Relaxed point defects in Ca8Al8O19 (Cm)

Each is one defect in a periodic cell, named by the atoms that it adds and removes. Nearby atoms may have rearranged, and its site needn't be the most stable one. Unless it was free, the lattice is the bulk crystal's, which may come from another functional.

Ca in place of one Al atom (Al23Ca25O57, charge +4, atomic moments summing to 0.4 μB), loosely relaxed in r2SCAN:
105
Lattice="-7.7813 0 7.4476 3.5153 7.2006 7.4614 -3.5153 7.2006 -7.4614" pbc="T T T"
Al -5.561 7.2 -5.264
Ca -3.58 4.952 -3.893
Ca -3.58 9.449 -3.894
O -1.697 5.599 -2.262
O -1.697 8.8 -2.262
Al -1.806 3.581 -1.962
Al -5.175 7.2 -2.003
Al -1.806 10.819 -1.962
O -5.792 5.59 -1.928
O -5.791 8.81 -1.929
Al -1.957 7.2 -1.587
Al -9.202 7.2 -1.295
O -3.667 7.2 -1.099
Ca -7.454 4.968 -0.195
Ca -7.453 9.432 -0.195
O -1.88 3.763 -0.099
O -0.937 7.2 -0.074
O -1.88 10.637 -0.099
Ca -3.922 5.146 -0.032
Ca -3.921 9.255 -0.032
Ca 0.047 2.264 0.12
O -7.912 7.2 0.076
Ca 0.047 12.136 0.12
O -5.657 5.65 1.483
O -5.656 8.75 1.483
O -1.631 1.542 1.57
Al -6.455 7.2 1.562
Al -1.605 7.2 1.584
O -1.632 12.86 1.567
Al -5.711 3.538 1.779
O -3.837 3.48 1.785
Al -1.966 3.859 1.774
O -0.114 4.102 1.773
Ca -9.456 7.2 1.783
O -0.114 10.298 1.772
Al -1.967 10.542 1.774
Al -5.711 10.863 1.778
O -3.837 10.921 1.785
O -9.809 5.16 1.905
O -2.423 5.709 1.854
O -2.422 8.691 1.853
O -9.809 9.241 1.906
O -0.128 7.2 2.612
O -7.533 7.2 2.912
Ca -3.895 5.159 3.54
Ca -3.895 9.241 3.54
O -2.006 3.591 3.607
O -5.752 3.694 3.632
Ca -7.759 5.109 3.63
Ca -7.759 9.292 3.63
O -5.752 10.706 3.632
O -2.005 10.81 3.607
Ca -3.924 2.081 3.766
Ca -0.174 5.253 3.828
Ca -0.174 9.147 3.827
Ca -3.925 12.32 3.767
O -1.943 5.671 5.234
O -1.943 8.729 5.234
O -5.612 1.581 5.422
O -6.099 5.659 5.42
O -6.099 8.741 5.42
O -5.612 12.818 5.423
O -7.698 3.479 5.502
O -0.182 3.584 5.524
Al -5.813 3.664 5.488
Al -2.065 3.748 5.472
O -3.944 3.819 5.495
O -3.945 10.58 5.495
Al -5.813 10.735 5.488
Al -2.065 10.653 5.472
O -0.182 10.816 5.524
O -7.698 10.921 5.502
O 1.635 5.706 5.737
Al -5.5 7.2 5.66
O 1.635 8.694 5.738
Al -2.165 7.201 5.988
Al 2.293 7.2 6.167
O -3.932 7.2 6.373
Ca -7.765 5.157 7.121
Ca -7.766 9.243 7.121
O -5.867 3.745 7.34
O -5.868 10.655 7.341
O -2.107 3.791 7.352
Ca -0.087 5.12 7.379
Ca -0.087 9.281 7.379
O -2.108 10.609 7.352
Ca -3.973 5.191 7.533
O -1.167 7.201 7.462
Ca -3.973 9.209 7.533
O -5.611 5.728 9.131
O -5.61 8.672 9.132
O -4.06 3.582 9.248
Al -1.663 7.2 9.172
O -4.06 10.819 9.248
Al -5.966 3.807 9.262
Al -5.966 10.593 9.262
O -2.406 5.658 9.443
Al -6.354 7.2 9.364
O -2.406 8.743 9.443
O -0.193 7.2 10.193
O -6.02 3.945 11.14
Ca -3.98 5.14 11.093
Ca -3.98 9.26 11.093
O -6.021 10.455 11.14
O -3.881 7.2 14.325

Ca in place of one Al atom (Al23Ca25O57, charge -2, atomic moments summing to 0.3 μB), loosely relaxed in r2SCAN:
105
Lattice="-7.7813 0 7.4476 3.5153 7.2006 7.4614 -3.5153 7.2006 -7.4614" pbc="T T T"
Al -5.458 7.2 -5.016
Ca -3.519 5.076 -3.89
Ca -3.519 9.325 -3.891
O -1.642 5.569 -2.205
Al -5.182 7.2 -2.219
O -1.642 8.832 -2.204
Al -1.823 3.528 -1.938
O -3.708 3.688 -1.919
O -3.708 10.713 -1.919
Al -1.823 10.873 -1.937
O -5.789 5.579 -1.761
O -5.789 8.821 -1.762
Al -1.973 7.2 -1.62
Al -9.416 7.2 -1.523
O -3.684 7.2 -1.163
O -1.878 3.721 -0.081
Ca -7.436 5.144 -0.106
O -8.348 7.201 -0.146
O -1.028 7.2 -0.071
Ca -7.435 9.256 -0.106
O -1.879 10.679 -0.081
Ca -3.886 5.18 -0.01
Ca -3.886 9.221 -0.011
Ca -0.026 2.092 0.091
Ca -0.026 12.309 0.091
O -5.551 5.636 1.595
Al -1.54 7.2 1.63
O -5.551 8.764 1.595
O -1.688 1.596 1.666
O -1.689 12.804 1.665
O -3.828 3.434 1.795
Al -5.707 3.549 1.78
O -7.576 3.656 1.784
Al -1.943 3.679 1.786
O -0.112 3.996 1.779
O -0.112 10.404 1.779
O -7.576 10.745 1.784
Al -1.943 10.721 1.786
Al -5.707 10.852 1.78
O -3.828 10.966 1.796
O -9.779 5.201 1.894
O -2.325 5.667 1.893
Ca -9.23 7.2 1.886
O -2.325 8.734 1.893
O -9.779 9.199 1.894
Al -5.763 7.2 2.415
O -0.066 7.2 2.642
O -7.385 7.2 3.08
O -1.995 3.511 3.645
O -5.749 3.705 3.626
Ca -3.807 5.119 3.575
Ca -3.807 9.281 3.576
O -5.749 10.696 3.626
O -1.994 10.889 3.646
Ca -3.892 2.012 3.747
Ca -7.736 5.069 3.71
Ca -7.736 9.331 3.709
Ca -3.893 12.389 3.748
Ca -0.216 5.194 3.793
Ca -0.215 9.206 3.793
O -5.674 1.574 5.199
O -1.95 5.634 5.233
Al -5.373 7.2 5.195
O -1.95 8.767 5.234
O -5.675 12.826 5.198
Al 2.19 7.199 5.369
O -7.716 3.424 5.514
Al -5.821 3.603 5.483
Al -2.069 3.614 5.519
O -3.948 3.732 5.515
O -6.083 8.772 5.55
O -3.949 10.668 5.515
Al -5.821 10.797 5.483
Al -2.069 10.787 5.519
O -7.716 10.976 5.514
O -6.082 5.628 5.551
O 1.443 5.661 5.74
O 1.443 8.738 5.738
Al -2.235 7.2 5.926
O -3.954 7.2 6.349
Ca -7.698 5.188 7.195
Ca -7.699 9.213 7.195
O -5.879 3.594 7.328
O -5.879 10.806 7.328
O -2.113 3.773 7.381
Ca -4.089 5.178 7.449
Ca -0.113 5.173 7.373
O -1.25 7.2 7.398
Ca -4.088 9.222 7.45
Ca -0.114 9.228 7.372
O -2.113 10.627 7.381
O -5.714 5.691 9.04
O -5.713 8.709 9.042
Al -1.729 7.2 9.099
Al -5.981 3.767 9.241
Al -5.981 10.634 9.241
O -2.456 5.651 9.379
O -2.456 8.749 9.378
Al -6.074 7.2 9.837
O -0.242 7.2 10.015
Ca -3.991 5.17 11.043
Ca -3.991 9.23 11.042
O -6.021 3.906 11.133
O -6.021 10.495 11.133
O -4.114 7.2 13.876

Ca in place of one O atom (Al24Ca25O56, charge +2), loosely relaxed in r2SCAN:
105
Lattice="-7.7813 0 7.4476 3.5153 7.2006 7.4614 -3.5153 7.2006 -7.4614" pbc="T T T"
Al -5.541 7.191 -5.043
Ca -3.508 5.118 -3.857
Ca -3.547 9.25 -3.821
Al -5.097 7.188 -2.175
O -1.644 8.801 -2.151
O -1.645 5.592 -2.149
Al -1.851 3.471 -1.972
O -3.709 3.7 -1.956
O -3.709 10.696 -1.958
Al -1.847 10.928 -1.987
O -5.805 5.613 -1.822
O -5.796 8.774 -1.838
Al -9.453 7.198 -1.523
Al -1.904 7.196 -1.506
O -3.63 7.198 -1.091
Ca -0.098 4.935 -0.202
Ca -7.393 5.167 -0.171
Ca -7.373 9.212 -0.192
Ca -0.116 9.471 -0.21
O -1.908 3.615 -0.088
O -1.905 10.793 -0.101
Ca -0.109 1.948 0.031
Ca -3.817 5.14 -0.012
O -8.493 7.194 -0.018
O -0.796 7.199 -0.048
Ca -3.819 9.255 -0.009
Ca -0.041 12.431 0.068
O -1.733 1.544 1.645
O -5.474 5.635 1.577
Al -1.418 7.195 1.649
O -5.487 8.761 1.578
O -1.723 12.85 1.63
Al -8.997 7.172 1.678
O -3.823 3.433 1.797
Al -1.944 3.501 1.784
Al -5.688 3.636 1.791
O -0.052 3.705 1.78
O -7.578 3.771 1.775
O -2.152 5.622 1.846
O -2.168 8.76 1.841
O -7.606 10.621 1.775
O -0.064 10.661 1.778
Al -5.688 10.771 1.788
Al -1.942 10.893 1.781
O -3.818 10.96 1.788
O -9.737 5.616 1.931
O -9.769 8.721 1.928
Al -5.796 7.195 2.298
O -7.537 7.196 2.689
O 0.043 7.193 2.669
Ca -3.723 5.099 3.512
Ca -3.723 9.295 3.517
O -1.995 3.465 3.633
O -5.757 10.64 3.646
O -1.992 10.929 3.631
Ca -3.955 2.032 3.745
O -5.757 3.758 3.653
Ca -0.226 5.145 3.708
Ca -0.225 9.233 3.719
Ca -3.947 12.358 3.743
Ca -7.745 5.14 3.762
Ca -7.71 9.24 3.789
Al -5.31 7.182 4.996
O -1.956 5.624 5.223
O -1.957 8.766 5.229
O -5.641 1.584 5.272
Al 2.166 7.209 5.289
O -5.643 12.821 5.251
O -7.726 3.4 5.518
Al -5.824 3.567 5.51
Al -2.066 3.603 5.495
O -3.958 3.746 5.528
O -3.953 10.653 5.52
Al -5.817 10.847 5.503
Al -2.062 10.809 5.493
O -7.728 10.994 5.506
O 1.413 5.65 5.591
O -6.157 8.662 5.609
O -6.159 5.725 5.651
O 1.416 8.748 5.673
Al -2.255 7.194 5.921
O -4.012 7.197 6.33
Ca -0.165 5.191 7.301
Ca -0.185 9.207 7.317
O -5.896 3.52 7.389
O -2.104 3.714 7.369
O -1.319 7.192 7.43
Ca -6.25 7.259 7.403
O -2.098 10.682 7.371
O -5.893 10.889 7.357
Ca -3.979 5.093 7.493
Ca -3.953 9.302 7.482
Al -1.758 7.186 9.148
O -5.71 8.738 9.06
Al -5.969 3.376 9.237
Al -5.947 10.786 9.225
O -2.438 5.591 9.393
O -2.446 8.776 9.397
Al -5.905 7.183 10.026
O -0.28 7.192 10.134
Ca -3.99 5.12 11.029
Ca -3.987 9.284 11.021
O -6.009 3.727 11.056
O -6.008 10.633 11.083
O -4.153 7.186 13.797

Ca in place of one O atom (Al24Ca25O56, charge +4), loosely relaxed in r2SCAN:
105
Lattice="-7.7813 0 7.4476 3.5153 7.2006 7.4614 -3.5153 7.2006 -7.4614" pbc="T T T"
Al -5.547 7.186 -5.055
Ca -3.518 5.131 -3.843
Ca -3.557 9.231 -3.838
O -1.665 5.584 -2.183
Al -5.094 7.191 -2.188
O -1.651 8.818 -2.203
Al -1.879 3.405 -2.01
O -3.698 10.678 -1.982
Al -1.843 10.882 -1.995
O -5.796 8.775 -1.851
O -5.804 5.621 -1.824
Al -1.909 7.208 -1.556
Al -9.442 7.215 -1.513
O -3.624 7.205 -1.11
Ca -0.216 4.919 -0.261
Ca -7.357 9.185 -0.203
O -1.93 3.542 -0.123
Ca -7.365 5.187 -0.145
O -0.8 7.202 -0.09
O -1.907 10.766 -0.099
Ca -0.08 1.959 0.044
Ca -3.808 5.146 -0.029
O -8.508 7.181 -0.006
Ca -3.803 9.238 0.004
Ca -0.03 12.418 0.069
O -1.711 1.535 1.638
O -5.453 5.644 1.584
Al -1.425 7.176 1.596
O -5.482 8.769 1.604
O -1.714 12.853 1.605
Al -8.988 7.165 1.692
O -3.814 3.439 1.788
Al -1.948 3.472 1.769
Al -5.671 3.663 1.784
O -0.041 3.72 1.757
O -7.569 3.779 1.788
O -2.111 5.595 1.811
O -7.604 10.63 1.766
Al -5.689 10.732 1.796
O -0.058 10.66 1.787
Al -1.951 10.941 1.769
O -3.831 10.98 1.794
O -9.772 8.717 1.899
O -2.144 8.727 1.9
O -9.718 5.605 1.97
Al -5.786 7.196 2.316
O 0.136 7.137 2.531
O -7.53 7.199 2.693
Ca -3.695 5.105 3.495
Ca -3.744 9.304 3.529
O -1.988 3.454 3.619
O -2.019 10.953 3.627
Ca -3.961 2.034 3.74
O -5.739 3.779 3.66
Ca -0.248 5.121 3.708
Ca -0.411 9.274 3.717
O -5.766 10.646 3.665
Ca -7.74 5.15 3.764
Ca -7.667 9.225 3.81
Ca -3.955 12.375 3.751
Al -5.312 7.162 5.029
O -1.96 5.62 5.225
O -5.673 12.844 5.239
O -5.637 1.621 5.329
O -2.033 8.768 5.253
Al 2.119 7.168 5.419
O -7.735 3.379 5.522
Al -2.048 3.551 5.476
Al -5.811 3.659 5.53
O -3.941 3.739 5.529
O -3.969 10.689 5.529
Al -5.809 10.893 5.528
Al -2.088 10.861 5.504
O -0.211 10.882 5.476
O -7.721 10.978 5.518
O 1.421 5.61 5.582
O -6.17 5.69 5.637
O 1.328 8.689 5.585
O -6.186 8.585 5.709
Al -2.277 7.183 5.932
O -4.03 7.146 6.393
Ca -7.862 9.456 7.249
Ca -0.173 5.17 7.282
Ca -0.236 9.209 7.321
O -5.891 3.708 7.434
O -2.072 3.678 7.365
Ca -3.842 5.044 7.418
O -1.319 7.172 7.424
O -2.096 10.711 7.367
O -5.888 10.916 7.376
Ca -6.247 7.122 7.459
Ca -3.942 9.309 7.453
O -5.588 8.631 8.986
Al -1.761 7.197 9.139
Al -5.959 3.323 9.237
Al -5.932 10.874 9.232
O -2.553 5.648 9.385
O -2.409 8.803 9.387
O -0.285 7.182 10.123
Al -5.997 7.585 10.291
O -5.986 3.801 11.013
Ca -3.964 5.106 11.095
Ca -3.854 9.331 11.054
O -6.006 10.508 11.054
O -4.16 7.198 13.769

Ca in place of one O atom (Al24Ca25O56, charge +3, atomic moments summing to 0.3 μB), loosely relaxed in r2SCAN:
105
Lattice="-7.7813 0 7.4476 3.5153 7.2006 7.4614 -3.5153 7.2006 -7.4614" pbc="T T T"
Al -5.544 7.192 -5.05
Ca -3.509 5.127 -3.848
Ca -3.555 9.239 -3.828
O -1.651 5.599 -2.158
Al -5.095 7.191 -2.179
O -1.646 8.819 -2.168
Al -1.866 3.442 -1.989
O -3.717 3.691 -1.967
O -3.706 10.684 -1.967
Al -1.844 10.898 -1.991
O -5.798 5.616 -1.821
O -5.8 8.775 -1.844
Al -9.448 7.208 -1.526
Al -1.903 7.21 -1.523
O -3.625 7.207 -1.098
Ca -0.161 4.927 -0.234
Ca -7.37 5.181 -0.152
Ca -7.372 9.2 -0.2
O -1.92 3.584 -0.103
O -0.792 7.203 -0.064
O -1.902 10.782 -0.101
Ca -0.097 1.951 0.029
Ca -3.814 5.144 -0.021
O -8.506 7.187 -0.017
Ca -3.81 9.248 0.002
Ca -0.041 12.428 0.068
O -1.717 1.543 1.641
O -5.465 5.64 1.577
Al -1.421 7.185 1.625
O -5.485 8.766 1.595
O -1.724 12.853 1.618
Al -8.994 7.166 1.682
O -3.82 3.432 1.794
Al -1.945 3.49 1.777
Al -5.682 3.644 1.788
O -0.041 3.722 1.766
O -7.575 3.775 1.781
O -2.134 5.608 1.829
O -7.609 10.627 1.775
O -0.061 10.664 1.78
Al -5.686 10.751 1.794
Al -1.942 10.913 1.775
O -3.821 10.964 1.79
O -9.73 5.609 1.944
O -9.78 8.711 1.913
O -2.153 8.745 1.871
Al -5.792 7.194 2.307
O 0.083 7.161 2.611
O -7.535 7.198 2.688
Ca -3.71 5.099 3.503
Ca -3.73 9.296 3.526
O -1.99 3.46 3.626
O -1.999 10.937 3.628
Ca -3.962 2.032 3.744
O -5.752 3.768 3.656
Ca -0.242 5.13 3.716
Ca -0.299 9.251 3.711
O -5.76 10.642 3.659
Ca -3.941 12.367 3.738
Ca -7.75 5.146 3.762
Ca -7.68 9.229 3.809
Al -5.309 7.161 5.017
O -1.961 5.622 5.228
O -1.989 8.766 5.236
O -5.653 12.837 5.232
O -5.643 1.604 5.295
Al 2.135 7.192 5.343
O -7.733 3.393 5.522
Al -5.819 3.62 5.52
Al -2.059 3.574 5.488
O -3.948 3.742 5.527
O -3.96 10.675 5.523
Al -2.072 10.831 5.497
Al -5.809 10.903 5.512
O -7.721 10.993 5.508
O 1.41 5.633 5.579
O 1.383 8.728 5.636
O -6.148 5.688 5.66
O -6.182 8.6 5.662
Al -2.265 7.19 5.929
O -4.019 7.174 6.369
Ca -7.867 9.467 7.241
Ca -0.169 5.179 7.292
Ca -0.207 9.21 7.318
O -5.894 3.589 7.409
O -2.093 3.694 7.369
Ca -6.245 7.189 7.435
O -1.315 7.184 7.427
O -2.098 10.691 7.369
O -5.888 10.914 7.361
Ca -3.912 5.064 7.456
Ca -3.959 9.313 7.467
O -5.684 8.72 9.035
Al -1.76 7.188 9.143
Al -5.967 3.33 9.237
Al -5.942 10.826 9.228
O -2.479 5.606 9.386
O -2.443 8.781 9.394
O -0.283 7.193 10.128
Al -5.929 7.342 10.132
O -6.001 3.757 11.034
Ca -3.98 5.106 11.05
Ca -3.935 9.315 11.042
O -6.009 10.605 11.075
O -4.159 7.189 13.764

Ca in place of one O atom (Al24Ca25O56, charge +1, atomic moments summing to 0.3 μB), loosely relaxed in r2SCAN:
105
Lattice="-7.7813 0 7.4476 3.5153 7.2006 7.4614 -3.5153 7.2006 -7.4614" pbc="T T T"
Al -5.558 7.19 -5.058
Ca -3.523 5.125 -3.877
Ca -3.563 9.244 -3.837
Al -5.093 7.187 -2.188
O -1.614 5.601 -2.145
O -1.613 8.788 -2.146
Al -1.843 3.513 -1.974
O -3.701 3.747 -1.955
O -3.699 10.653 -1.959
Al -1.839 10.89 -1.991
O -5.814 5.624 -1.832
O -5.8 8.765 -1.849
Al -9.477 7.197 -1.561
Al -1.888 7.194 -1.492
O -3.62 7.197 -1.104
Ca -7.4 5.184 -0.173
Ca -7.373 9.193 -0.19
Ca -0.099 9.459 -0.192
O -1.902 3.628 -0.093
O -8.529 7.196 -0.06
O -1.899 10.784 -0.108
Ca -0.129 1.958 0.016
Ca -3.822 5.155 0.001
O -0.78 7.198 -0.031
Ca -3.824 9.241 0.003
Ca -0.059 12.419 0.049
O -1.747 1.549 1.643
O -5.484 5.653 1.579
Al -9.062 7.171 1.624
O -5.496 8.745 1.578
O -1.732 12.845 1.627
Al -1.417 7.197 1.671
O -3.823 3.451 1.789
Al -1.951 3.525 1.779
Al -5.684 3.681 1.795
O -0.054 3.71 1.781
O -7.583 3.792 1.783
O -2.13 5.608 1.831
O -2.152 8.777 1.818
O -7.612 10.596 1.783
Al -5.685 10.735 1.791
O -0.07 10.654 1.782
O -3.819 10.947 1.78
Al -1.95 10.871 1.776
O -9.794 5.618 1.891
O -9.833 8.713 1.889
Al -5.844 7.196 2.353
O -7.615 7.198 2.599
O 0.022 7.203 2.72
Ca -3.697 5.148 3.533
Ca -3.701 9.247 3.536
O -1.992 3.473 3.632
O -5.752 10.627 3.644
O -1.991 10.921 3.631
Ca -3.968 2.048 3.724
O -5.752 3.774 3.652
Ca -0.221 5.135 3.725
Ca -0.22 9.247 3.746
Ca -3.963 12.34 3.729
Ca -7.707 5.183 3.764
Ca -7.668 9.195 3.796
Al -5.211 7.186 4.968
O -5.666 1.583 5.235
O -5.668 12.816 5.224
O -1.909 5.566 5.321
Al 2.156 7.211 5.279
O -1.911 8.829 5.333
O -7.719 3.425 5.515
Al -5.816 3.592 5.511
Al -2.063 3.591 5.501
O -3.952 3.724 5.53
O -3.947 10.67 5.524
Al -5.81 10.808 5.505
Al -2.061 10.819 5.501
O -7.723 10.967 5.504
O 1.421 5.637 5.577
O -6.076 8.694 5.633
O -6.08 5.707 5.68
O 1.418 8.762 5.662
Al -2.311 7.195 5.88
O -4.011 7.199 6.506
Ca -7.855 4.946 7.262
Ca -0.194 5.185 7.271
Ca -0.215 9.214 7.292
O -5.895 3.495 7.39
O -2.107 3.673 7.379
O -1.316 7.191 7.414
Ca -6.193 7.26 7.378
O -2.1 10.727 7.383
O -5.893 10.901 7.361
Ca -3.969 5.078 7.497
Ca -3.937 9.317 7.494
Al -1.763 7.183 9.125
O -5.724 8.75 9.075
Al -5.975 3.355 9.236
Al -5.953 10.794 9.226
O -2.441 5.582 9.39
O -2.444 8.781 9.395
Al -5.927 7.186 10.027
O -0.292 7.189 10.135
Ca -3.996 5.097 11.027
Ca -3.989 9.303 11.018
O -6.012 3.695 11.055
O -6.01 10.662 11.083
O -4.171 7.187 13.793

Al in place of one Ca atom (Al25Ca23O57, charge +1), loosely relaxed in r2SCAN:
105
Lattice="-7.7813 0 7.4476 3.5153 7.2006 7.4614 -3.5153 7.2006 -7.4614" pbc="T T T"
Al -5.586 7.082 -5.021
Ca -3.482 5.158 -3.883
Ca -3.557 9.27 -3.889
O -1.659 5.614 -2.202
Al -5.137 7.277 -2.23
O -1.625 8.779 -2.21
Al -1.815 3.58 -1.955
O -3.75 3.755 -1.998
O -3.693 10.662 -1.953
Al -1.803 10.799 -1.977
O -6.104 5.847 -1.887
O -5.816 8.846 -1.874
Al -9.378 7.224 -1.603
Al -1.951 7.204 -1.525
O -3.697 7.184 -1.155
Ca -7.384 9.253 -0.162
O -1.904 3.705 -0.092
Ca -7.413 5.174 -0.061
O -1.829 10.687 -0.113
Ca -0.113 1.984 0.022
Ca -3.826 5.174 0.025
O -8.519 7.196 -0.049
O -1.011 7.22 -0.013
Ca -3.841 9.258 0.013
Ca -0.063 12.382 -0.011
O -1.696 12.847 1.517
O -5.548 5.627 1.562
Al -9.032 7.193 1.649
O -5.473 8.729 1.588
O -1.942 1.467 1.653
Al -1.514 7.233 1.689
O -3.836 10.984 1.695
O -3.836 3.491 1.784
Al -5.688 3.615 1.791
Al -1.966 3.648 1.784
O -7.577 3.68 1.782
O -0.097 3.712 1.769
O -7.607 10.609 1.775
Al -5.701 10.924 1.753
Al -1.979 10.92 1.762
O -9.702 5.596 1.903
O -2.249 5.658 1.9
O -9.818 8.73 1.893
O -0.098 10.674 1.859
O -2.186 8.829 1.982
Al -5.801 7.188 2.357
O -7.569 7.202 2.653
O -0.04 7.194 2.676
O -3.809 13.919 2.962
Ca -3.854 9.337 3.462
O -1.997 3.515 3.624
O -5.762 3.755 3.635
Ca -3.775 5.157 3.594
O -5.738 10.729 3.609
Ca -3.925 2.025 3.705
Ca -0.169 5.152 3.736
Ca -7.705 9.249 3.707
Ca -0.144 9.218 3.723
O -2.255 11.231 3.687
Ca -7.708 5.156 3.759
Al -3.752 12.419 4.287
O -5.383 12.921 5.051
O -5.613 1.62 5.224
Al 2.17 7.197 5.215
O -1.914 8.804 5.232
O -1.856 5.658 5.254
Al -5.357 7.221 5.253
O -7.722 3.44 5.52
Al -5.822 3.582 5.5
Al -2.069 3.617 5.494
O -3.955 3.775 5.494
Al -2.056 10.659 5.515
Al -5.837 10.756 5.468
O -3.949 10.798 5.46
O -7.684 10.985 5.475
O 1.472 5.624 5.581
O -6.094 5.665 5.644
O -6.022 8.824 5.625
O 1.449 8.755 5.656
Al -2.166 7.215 5.974
O -3.899 7.219 6.338
Ca -0.121 5.162 7.229
O -2.138 3.738 7.345
Ca -7.671 5.158 7.293
Ca -7.688 9.256 7.301
O -5.879 10.956 7.346
O -5.896 3.454 7.358
Ca -0.112 9.219 7.367
O -2.138 10.658 7.356
Ca -4.135 5.174 7.453
O -1.196 7.193 7.5
Ca -4.126 9.222 7.486
O -5.804 8.76 9.018
O -5.803 5.621 9.052
Al -5.972 3.57 9.21
Al -1.684 7.069 9.231
Al -5.961 10.796 9.241
O -2.614 5.615 9.281
O -2.289 8.698 9.5
Al -6.059 7.194 9.807
Ca -4.056 5.134 10.989
Ca -3.981 9.253 11.037
O -6.014 3.694 11.066
O -5.997 10.655 11.095
O -4.089 7.151 13.65

Al in place of one Ca atom (Al25Ca23O57, charge -1), loosely relaxed in r2SCAN:
105
Lattice="-7.7813 0 7.4476 3.5153 7.2006 7.4614 -3.5153 7.2006 -7.4614" pbc="T T T"
Al -5.578 7.236 -5.02
Ca -3.515 5.246 -3.864
Al -2.724 8.918 -3.753
Al -5.076 7.281 -2.304
O -1.5 8.791 -2.216
O -1.602 5.581 -2.148
Al -1.825 3.586 -1.96
O -3.693 3.74 -1.958
O -3.689 10.644 -1.897
Al -1.817 10.853 -1.933
O -5.737 5.647 -1.75
O -5.836 8.796 -1.74
Al -1.954 7.196 -1.558
Al -9.475 7.219 -1.515
O -3.651 7.222 -1.083
O -1.89 3.681 -0.092
Ca -7.347 5.204 -0.138
Ca -7.391 9.248 -0.126
O -1.834 10.717 -0.095
Ca -0.112 2.009 0.029
Ca -3.826 5.182 0.027
O -8.547 7.227 0.005
O -0.97 7.235 -0.04
Ca -3.856 9.234 0.033
Ca -0.067 12.394 0.037
O -1.832 1.525 1.5
O -5.51 5.634 1.603
O -1.703 12.887 1.597
O -0.075 3.753 1.718
Al -9.02 7.179 1.712
Al -1.507 7.23 1.659
O -5.497 8.781 1.666
O -3.844 3.394 1.787
Al -1.926 3.419 1.798
Al -5.708 3.554 1.769
O -7.6 3.768 1.765
O -7.607 10.646 1.819
O -0.051 10.663 1.778
Al -5.691 10.897 1.769
Al -1.924 10.873 1.775
O -3.815 11.036 1.766
O -9.735 5.608 1.9
O -2.279 5.692 1.901
O -2.218 8.815 1.911
O -9.732 8.776 1.98
Al -5.765 7.188 2.385
O -7.542 7.198 2.685
O -0.055 7.184 2.695
O -2.04 3.461 3.632
O 1.647 3.474 3.648
O -5.773 3.696 3.628
Ca -3.755 5.085 3.551
Ca -3.763 9.334 3.568
O -5.715 10.772 3.622
O -1.982 10.978 3.633
Ca -0.259 5.026 3.688
Ca -7.503 9.272 3.74
Ca -0.209 9.281 3.722
Ca -3.921 1.992 3.76
Ca -7.694 5.136 3.757
Ca -3.84 12.462 3.769
O -5.663 1.572 5.235
O -1.899 5.623 5.212
Al 2.146 7.193 5.227
O -1.937 8.788 5.195
O -5.629 12.869 5.233
Al -5.374 7.192 5.251
O -7.719 3.415 5.516
Al -5.828 3.545 5.495
Al -2.047 3.507 5.486
O -3.963 3.724 5.524
O 1.454 5.598 5.54
O -3.937 10.729 5.519
Al -5.795 10.93 5.487
Al -2.043 10.864 5.509
O -7.707 11.009 5.453
O -6.099 5.628 5.643
O -6.045 8.793 5.602
O 1.425 8.752 5.596
Al -2.208 7.203 5.878
O -3.928 7.194 6.328
Ca -7.739 5.143 7.266
Ca -0.153 5.185 7.258
Ca -0.139 9.226 7.289
Ca -7.644 9.26 7.267
O -5.889 10.962 7.345
O -5.88 3.445 7.366
O -2.132 3.743 7.378
Ca -4.122 5.16 7.44
O -1.26 7.209 7.374
Ca -4.111 9.253 7.433
O -2.115 10.658 7.366
O -5.777 8.734 9.023
O -5.766 5.584 9.148
Al -1.81 7.213 9.055
Al -5.989 3.6 9.211
Al -5.961 10.844 9.227
O -2.565 5.657 9.308
O -2.563 8.763 9.325
Al -6.083 7.19 9.829
O -0.362 7.21 10.015
Ca -4.039 5.161 10.989
Ca -4.056 9.27 11.003
O -5.999 10.681 11.081
O -4.182 7.194 13.766
